Relaxed point defects in AcSe4Sr4As (P4/nmm)

Each is one defect in a periodic cell, named by the atoms that it adds and removes. Nearby atoms may have rearranged, and its site needn't be the most stable one. Unless it was free, the lattice is the bulk crystal's, which may come from another functional.

One Se vacancy (Ac10As10Se39Sr40, net moment 1 μB), relaxed in r2SCAN+rVV10:
99
Lattice="-8.8982 4.4491 0 4.4491 8.8982 0 0 4.4491 -31.3864" pbc="T T T"
Ac -7.786 10.01 -29.899
Ac -3.34 10.014 -29.818
Ac 1.109 10.007 -29.818
As -1.112 12.235 -29.758
Ac -3.333 14.463 -29.818
Ac 1.116 14.456 -29.818
As -5.568 7.795 -29.742
As -1.105 7.776 -29.742
As -5.571 12.228 -29.742
As 3.346 12.242 -29.742
Se -3.304 5.552 -26.566
Sr -5.498 7.723 -26.637
Sr -1.176 7.848 -26.637
Se -3.369 10.02 -26.566
Se 1.103 9.978 -26.566
Sr -1.112 12.235 -26.634
Sr 3.274 12.172 -26.637
Sr -5.499 12.298 -26.637
Se -3.327 14.492 -26.566
Sr -3.339 5.557 -23.475
Se -5.575 7.803 -23.504
Se -1.099 7.769 -23.504
Sr -3.335 10.015 -23.475
Sr 1.108 10.012 -23.475
Se -5.578 12.222 -23.504
Se -1.112 12.235 -23.483
Se 3.354 12.248 -23.504
Sr -3.333 14.458 -23.475
Sr 1.112 5.561 -23.412
Se -3.335 5.563 -20.37
Se 1.112 5.561 -20.364
Sr -5.557 7.782 -20.362
Sr -1.116 7.79 -20.363
Se -3.338 10.009 -20.37
Se 1.114 10.009 -20.37
Sr -5.557 12.239 -20.363
Sr -1.112 12.235 -20.363
Sr 3.333 12.231 -20.362
Se -3.338 14.461 -20.369
Se -1.112 3.337 -17.258
Se -5.562 7.786 -17.258
Se -1.112 7.785 -17.258
Se -5.562 12.234 -17.258
Se -1.112 12.235 -17.256
Sr -3.337 5.561 -17.243
Sr 1.112 5.561 -17.239
Sr -3.337 10.011 -17.243
Sr 1.112 10.011 -17.243
Sr -3.337 14.459 -17.243
Sr -1.113 3.336 -14.128
Se -3.337 5.561 -14.14
Se 1.112 5.561 -14.14
Sr -5.561 7.786 -14.128
Sr -1.113 7.786 -14.129
Se -3.337 10.01 -14.14
Se 1.112 10.01 -14.14
Sr -5.561 12.235 -14.128
Sr -1.112 12.235 -14.128
Se -3.337 14.46 -14.139
Se -1.112 3.337 -11.026
Sr -7.786 5.561 -11.009
Sr -3.337 5.561 -11.011
Sr 1.112 5.561 -11.011
Se -5.561 7.786 -11.026
Se -1.112 7.786 -11.027
Sr -3.337 10.011 -11.011
Sr 1.112 10.01 -11.011
Se -5.561 12.235 -11.026
Se -1.112 12.235 -11.026
Sr -1.112 3.337 -7.902
Se -7.786 5.561 -7.904
Se -3.337 5.561 -7.906
Se 1.113 5.561 -7.906
Sr -5.561 7.786 -7.902
Sr -1.112 7.786 -7.902
Se -3.337 10.011 -7.906
Se 1.112 10.011 -7.906
Sr -5.561 12.235 -7.902
Sr -1.112 12.235 -7.902
Se -1.112 3.335 -4.799
Sr -7.786 5.561 -4.773
Sr -3.336 5.563 -4.771
Sr 1.111 5.562 -4.772
Se -5.563 7.785 -4.799
Se -1.112 7.786 -4.801
Se 3.338 7.787 -4.799
Sr -3.335 10.01 -4.771
Sr 1.112 10.009 -4.771
Se -1.113 12.237 -4.799
Ac -5.555 3.33 -1.604
Ac -1.119 3.343 -1.604
As -7.786 5.561 -1.604
As -3.339 5.561 -1.605
As 1.112 5.56 -1.605
Ac -5.555 7.792 -1.604
Ac -1.112 7.786 -1.596
Ac 3.33 7.779 -1.604
As -3.337 10.012 -1.605
As 1.114 10.01 -1.605
